Relaxed point defects in PtSn3Pb2O12 (P2/c)

Each is one defect in a periodic cell, named by the atoms that it adds and removes. Nearby atoms may have rearranged, and its site needn't be the most stable one. Unless it was free, the lattice is the bulk crystal's, which may come from another functional.

Sn in place of one O atom (O95Pb16Pt8Sn25, charge +2), loosely relaxed in r2SCAN+rVV10:
144
Lattice="9.5918 -5.7454 -0.1667 9.5918 5.7454 -0.1667 -0.2781 0 15.9048" pbc="T T T"
O 13.413 -0.664 0.009
O 10.07 -5.257 0.08
O 8.092 -3.258 0.129
O 8.409 -0.581 0.116
O 13.181 2.004 0.072
O 3.386 -0.691 0.231
O 8.298 2.154 0.29
O 12.976 -3.691 0.449
Sn 14.459 0.8 1.048
Sn 5.245 1.478 0.991
Pb 6.883 -1.683 1.086
Pb 12.026 -1.681 1.144
Pb 12.003 3.364 1.107
Sn 9.455 0.828 1.184
Pb 7.605 4.19 1.189
Sn 2.255 0.522 1.365
Sn 9.09 -4.046 1.544
O 6.105 -3.566 2.065
O 10.39 -0.792 2.083
O 15.389 -0.638 2.108
O 5.579 -0.385 2.077
O 10.852 1.933 2.137
O 10.717 4.842 2.122
O 10.929 -3.648 2.159
O 6.287 2.488 2.214
O 8.355 -2.415 2.828
O 13.156 0.491 2.776
O 17.959 0.54 2.825
O 13.132 -2.268 2.918
O 8.303 0.468 2.911
O 13.174 3.371 2.915
O 3.475 0.652 3.047
O 8.522 3.404 3.078
Pt 14.307 -0.857 3.742
Pt 9.474 -0.918 3.816
Pt 4.671 -0.785 3.827
Pt 9.639 4.857 3.845
Sn 6.986 -3.806 3.893
Sn 11.945 1.841 3.852
Sn 7.207 1.989 3.898
Sn 11.969 -3.701 3.975
O 5.958 -2.14 4.601
O 10.705 -2.25 4.703
O 10.56 0.532 4.702
O 15.384 0.582 4.652
O 5.777 0.668 4.706
O 5.952 3.523 4.748
O 10.779 3.46 4.661
O 1.097 0.625 4.919
O 13.211 -0.553 5.405
O 8.122 -3.522 5.533
O 8.466 -0.598 5.504
O 12.966 2.212 5.524
O 8.546 5.16 5.472
O 13.034 -3.447 5.602
O 3.739 -0.598 5.571
O 8.153 2.208 5.639
Sn 9.484 -4.745 6.433
Sn 14.252 0.943 6.4
Pb 11.884 3.965 6.439
Pb 7.051 -1.818 6.48
Pb 11.875 -1.76 6.51
Sn 4.746 0.972 6.524
Sn 9.47 0.96 6.467
Pb 7.085 3.967 6.505
O 10.688 -3.425 7.33
O 10.689 2.308 7.307
O 5.869 -3.434 7.371
O 15.347 -0.51 7.39
O 5.905 2.324 7.413
O 5.789 -0.51 7.529
O 10.546 -0.483 7.487
O 0.978 -0.48 7.639
O 17.881 0.491 7.891
O 13.087 0.463 8.034
O 8.311 0.49 8.114
O 8.229 -2.329 8.221
O 13.058 -2.336 8.196
O 3.531 0.482 8.153
O 8.243 3.441 8.244
O 13.036 3.419 8.169
Pb 7.025 -3.925 9.13
Pb 11.858 -3.947 9.081
Sn 9.393 -0.979 9.131
Sn 14.22 -0.982 9.065
Pb 11.819 1.81 9.069
Sn 9.403 4.8 9.118
Sn 4.623 -0.958 9.196
Pb 7.051 1.83 9.157
O 10.792 -2.167 9.933
O 15.164 0.627 9.949
O 10.323 -5.082 10.034
O 5.956 -2.195 10.047
O 10.754 3.569 9.973
O 5.616 0.609 10.106
O 10.382 0.608 10.061
O 5.977 3.55 10.091
O 17.871 -0.592 10.714
O 13.067 -0.586 10.785
O 8.135 -3.484 10.92
O 12.97 -3.495 10.869
O 3.48 -0.559 10.94
O 8.28 -0.586 10.866
O 12.945 2.236 10.865
O 8.183 2.258 10.956
Pt 9.342 -4.843 11.736
Sn 11.768 -1.909 11.677
Pt 14.168 0.844 11.657
Sn 11.777 3.825 11.672
Sn 6.977 -1.9 11.758
Pt 4.621 0.862 11.821
Pt 9.38 0.852 11.755
Sn 7.019 3.811 11.792
O 10.391 -3.282 12.437
O 10.483 2.315 12.542
O 5.705 -3.431 12.572
O 15.346 -0.557 12.554
O 5.725 -0.567 12.716
O 10.56 -0.496 12.703
O 5.797 2.294 12.656
O 0.939 -0.514 12.806
O 12.718 -2.207 13.437
O 13.304 0.608 13.431
O 12.682 3.514 13.429
O 7.93 -2.193 13.516
O 8.439 0.6 13.482
O 3.671 0.672 13.526
O 8.479 -5.025 13.559
O 7.923 3.687 13.644
Pb 11.482 -4.017 14.165
Sn 14.216 -1.142 14.236
Pb 11.634 1.64 14.2
Pb 6.761 -3.949 14.3
Sn 9.342 -1.055 14.401
Sn 4.436 -0.981 14.385
Pb 6.971 1.78 14.378
Sn 9.434 4.813 14.355
O 5.487 -2.391 15.298
O 15.425 0.288 15.314
O 10.447 3.357 15.255
O 5.676 0.333 15.448
O 10.463 -2.368 15.455
O 10.471 0.389 15.486
O 5.534 3.089 15.451

Sn in place of one O atom (O95Pb16Pt8Sn25, charge +4), loosely relaxed in r2SCAN+rVV10:
144
Lattice="9.5918 -5.7454 -0.1667 9.5918 5.7454 -0.1667 -0.2781 0 15.9048" pbc="T T T"
O 18.049 -0.493 -0.038
O 13.244 -0.51 0.081
O 13.157 -3.456 0.199
O 3.679 -0.514 0.217
O 8.476 -0.52 0.15
O 13.192 2.316 0.185
O 8.397 -3.444 0.267
O 8.38 2.305 0.299
Pb 11.976 -1.853 1.117
Sn 14.346 0.955 1.085
Pb 12.002 3.912 1.108
Sn 9.571 -4.793 1.163
Pb 7.206 -1.846 1.192
Sn 4.773 0.949 1.233
Sn 9.568 0.948 1.169
Pb 7.186 3.927 1.189
O 15.323 -0.627 2.018
O 10.914 2.177 2.024
O 6.121 -3.572 2.098
O 10.896 -3.568 2.072
O 10.551 -0.637 2.115
O 6.1 2.186 2.107
O 10.541 5.103 2.088
O 5.767 -0.631 2.161
O 18.013 0.524 2.729
O 13.234 0.557 2.841
O 13.105 -2.281 2.934
O 8.452 0.536 2.917
O 13.141 3.446 2.882
O 8.334 -2.289 3.002
O 3.646 0.543 2.99
O 8.332 3.441 2.956
Pt 14.334 -0.894 3.708
Sn 11.941 1.906 3.725
Sn 7.144 -3.859 3.8
Sn 11.966 -3.853 3.753
Pt 4.755 -0.914 3.841
Pt 9.549 -0.9 3.811
Sn 7.153 1.89 3.786
Pt 9.529 4.814 3.761
O 15.498 0.511 4.615
O 10.69 3.398 4.616
O 5.908 -2.351 4.674
O 10.666 -2.35 4.679
O 5.917 0.489 4.745
O 10.718 0.499 4.711
O 5.859 3.38 4.672
O 1.109 0.475 4.828
O 3.77 -0.673 5.541
O 13.466 -0.723 5.496
O 8.607 -0.639 5.54
O 12.917 2.141 5.482
O 8.491 5.016 5.473
O 8.161 -3.585 5.583
O 12.81 -3.64 5.6
O 8.089 2.173 5.554
Sn 9.473 -4.921 6.262
Pb 11.852 -1.717 6.344
Sn 14.318 0.979 6.296
Pb 7.074 -1.771 6.371
Sn 4.766 0.93 6.405
Sn 9.534 1.052 6.363
Pb 6.943 3.907 6.422
Pb 11.874 3.928 6.358
O 5.888 -3.354 7.335
O 5.747 2.35 7.433
O 10.652 2.39 7.359
O 5.876 -0.493 7.544
O 10.579 -0.423 7.493
O 15.478 -0.378 7.465
O 0.952 -0.461 7.623
O 3.522 0.279 7.951
O 13.185 0.549 8.006
O 8.286 0.685 8.016
O 13.085 3.39 8.102
O 8.443 -5.001 8.199
O 12.921 -2.237 8.173
O 8.126 3.546 8.2
O 8.33 -2.185 8.293
Sn 9.746 -3.497 8.937
Sn 14.178 -0.937 9.048
Pb 6.737 -3.981 9.13
Pb 11.895 1.861 9.074
Sn 9.418 4.704 9.133
Sn 4.666 -1.022 9.156
Sn 9.336 -0.586 9.153
Pb 7.003 1.917 9.168
Pb 2.916 1.637 9.335
O 10.602 -1.987 10.012
O 5.334 0.803 9.983
O 10.849 3.626 9.969
O 10.463 -5.079 10.055
O 6.017 -2.163 10.073
O 15.208 0.512 10.102
O 10.367 0.835 10.1
O 5.894 3.567 10.107
O 8.331 -3.52 10.68
O 17.89 -0.605 10.677
O 12.979 -0.532 10.772
O 3.454 -0.511 10.887
O 8.148 -0.429 10.855
O 8.179 2.349 10.925
O 13.037 2.309 10.85
O 13.033 -3.388 11.012
Pt 9.411 -4.927 11.744
Pt 14.145 0.854 11.715
Sn 11.805 3.823 11.736
Sn 7.021 -1.913 11.818
Sn 11.712 -1.849 11.768
Pt 9.334 0.946 11.801
Sn 6.954 3.844 11.837
Pt 4.608 0.863 11.868
O 10.588 -3.485 12.536
O 5.867 -3.526 12.599
O 15.252 -0.581 12.598
O 10.563 2.317 12.593
O 5.687 -0.614 12.693
O 10.451 -0.506 12.662
O 5.807 2.249 12.674
O 0.946 -0.545 12.847
O 17.931 0.544 13.221
O 12.776 -2.19 13.441
O 8.302 0.572 13.448
O 13.114 0.59 13.377
O 12.839 3.531 13.424
O 8.093 -2.266 13.453
O 8.012 3.534 13.521
O 3.638 0.609 13.563
Pb 11.723 -3.938 14.34
Sn 14.119 -0.977 14.335
Pb 6.945 -3.968 14.437
Sn 9.34 -0.97 14.401
Pb 11.709 1.823 14.369
Sn 9.35 4.763 14.395
Sn 4.577 -0.991 14.484
Pb 6.926 1.824 14.47
O 5.798 -2.326 15.311
O 10.54 -2.32 15.256
O 15.218 0.495 15.322
O 10.545 3.433 15.275
O 10.425 0.503 15.403
O 5.725 3.422 15.366
O 5.668 0.473 15.5
O 0.84 0.505 15.56

Sn in place of one O atom (O95Pb16Pt8Sn25, charge +3, atomic moments summing to 0.9 μB), loosely relaxed in r2SCAN+rVV10:
144
Lattice="9.5918 -5.7454 -0.1667 9.5918 5.7454 -0.1667 -0.2781 0 15.9048" pbc="T T T"
O 10.233 -5.203 -0.06
O 13.43 -0.675 0.01
O 8.138 -3.273 0.112
O 8.399 -0.581 0.101
O 13.18 1.993 0.073
O 3.415 -0.713 0.249
O 8.304 2.151 0.28
O 3.395 2.023 0.544
Sn 14.466 0.802 1.049
Sn 5.242 1.457 1.011
Pb 6.909 -1.699 1.098
Pb 12.032 -1.66 1.147
Pb 12.001 3.339 1.106
Sn 9.45 0.825 1.181
Pb 7.607 4.188 1.163
Sn 2.287 0.5 1.388
Sn 9.121 -4.055 1.54
O 10.953 -3.65 2.143
O 6.126 -3.58 2.063
O 10.352 -0.833 2.059
O 15.402 -0.643 2.101
O 5.591 -0.399 2.079
O 10.858 1.914 2.137
O 10.67 4.858 2.082
O 6.29 2.487 2.213
O 8.36 -2.423 2.829
O 13.162 0.484 2.769
O 17.969 0.536 2.814
O 13.149 -2.28 2.902
O 8.302 0.463 2.912
O 13.159 3.383 2.913
O 3.506 0.663 3.034
O 8.518 3.414 3.069
Pt 14.32 -0.862 3.736
Pt 9.471 -0.925 3.816
Pt 4.682 -0.787 3.83
Pt 9.638 4.86 3.835
Sn 6.992 -3.807 3.897
Sn 11.944 1.83 3.857
Sn 7.21 1.993 3.898
Sn 11.972 -3.694 3.975
O 5.954 -2.145 4.605
O 15.39 0.576 4.649
O 10.781 3.461 4.645
O 10.707 -2.249 4.699
O 10.56 0.523 4.704
O 5.784 0.665 4.711
O 5.956 3.522 4.753
O 1.105 0.625 4.904
O 13.205 -0.543 5.383
O 8.124 -3.515 5.533
O 8.461 -0.593 5.501
O 12.97 2.218 5.52
O 8.551 5.164 5.464
O 13.038 -3.439 5.603
O 3.745 -0.591 5.572
O 8.161 2.218 5.636
Sn 9.485 -4.743 6.426
Sn 14.251 0.945 6.395
Pb 11.88 3.965 6.432
Pb 7.043 -1.814 6.487
Pb 11.877 -1.748 6.507
Sn 4.743 0.977 6.53
Sn 9.466 0.961 6.469
Pb 7.092 3.971 6.509
O 10.684 -3.419 7.321
O 10.686 2.31 7.302
O 5.867 -3.434 7.373
O 15.337 -0.515 7.381
O 5.899 2.328 7.423
O 5.786 -0.499 7.548
O 10.536 -0.486 7.492
O 0.98 -0.474 7.637
O 17.874 0.488 7.883
O 13.07 0.456 8.017
O 8.302 0.5 8.12
O 8.224 -2.327 8.225
O 13.036 -2.33 8.21
O 3.53 0.494 8.167
O 13.025 3.428 8.174
O 8.233 3.441 8.254
Pb 7.027 -3.923 9.132
Pb 11.834 -3.946 9.075
Sn 9.378 -0.971 9.132
Sn 14.217 -0.975 9.056
Pb 11.814 1.812 9.063
Sn 9.399 4.802 9.114
Sn 4.607 -0.951 9.209
Pb 7.032 1.827 9.163
O 15.139 0.646 9.936
O 10.304 -5.079 10.038
O 5.948 -2.186 10.049
O 10.751 -2.183 9.954
O 10.739 3.569 9.982
O 10.377 0.607 10.063
O 5.964 3.551 10.093
O 5.591 0.611 10.156
O 17.87 -0.594 10.724
O 13.073 -0.581 10.783
O 8.111 -3.502 10.942
O 12.943 -3.487 10.876
O 8.27 -0.584 10.874
O 12.93 2.234 10.87
O 3.452 -0.548 10.955
O 8.163 2.247 10.968
Sn 11.768 -1.887 11.656
Pt 14.164 0.853 11.657
Sn 11.77 3.817 11.676
Pt 9.335 -4.856 11.751
Sn 6.957 -1.892 11.761
Pt 4.581 0.876 11.847
Pt 9.375 0.853 11.757
Sn 7.008 3.808 11.79
O 10.401 -3.318 12.461
O 15.35 -0.545 12.549
O 5.688 -3.417 12.58
O 10.478 2.316 12.55
O 5.691 -0.558 12.738
O 10.556 -0.502 12.696
O 5.762 2.311 12.673
O 0.958 -0.484 12.838
O 12.718 -2.176 13.425
O 13.333 0.627 13.449
O 12.675 3.524 13.437
O 7.928 -2.193 13.505
O 8.45 0.615 13.492
O 8.479 -5.039 13.57
O 3.653 0.697 13.594
O 7.908 3.681 13.641
Pb 11.536 -3.934 14.164
Sn 14.241 -1.141 14.236
Pb 11.635 1.626 14.201
Pb 6.762 -3.956 14.294
Sn 9.331 -1.057 14.395
Sn 4.435 -1 14.412
Pb 6.957 1.77 14.38
Sn 9.433 4.782 14.354
O 5.512 -2.403 15.309
O 15.446 0.281 15.325
O 10.451 3.327 15.257
O 10.493 -2.385 15.412
O 5.672 0.33 15.448
O 10.482 0.356 15.493
O 5.551 3.102 15.466
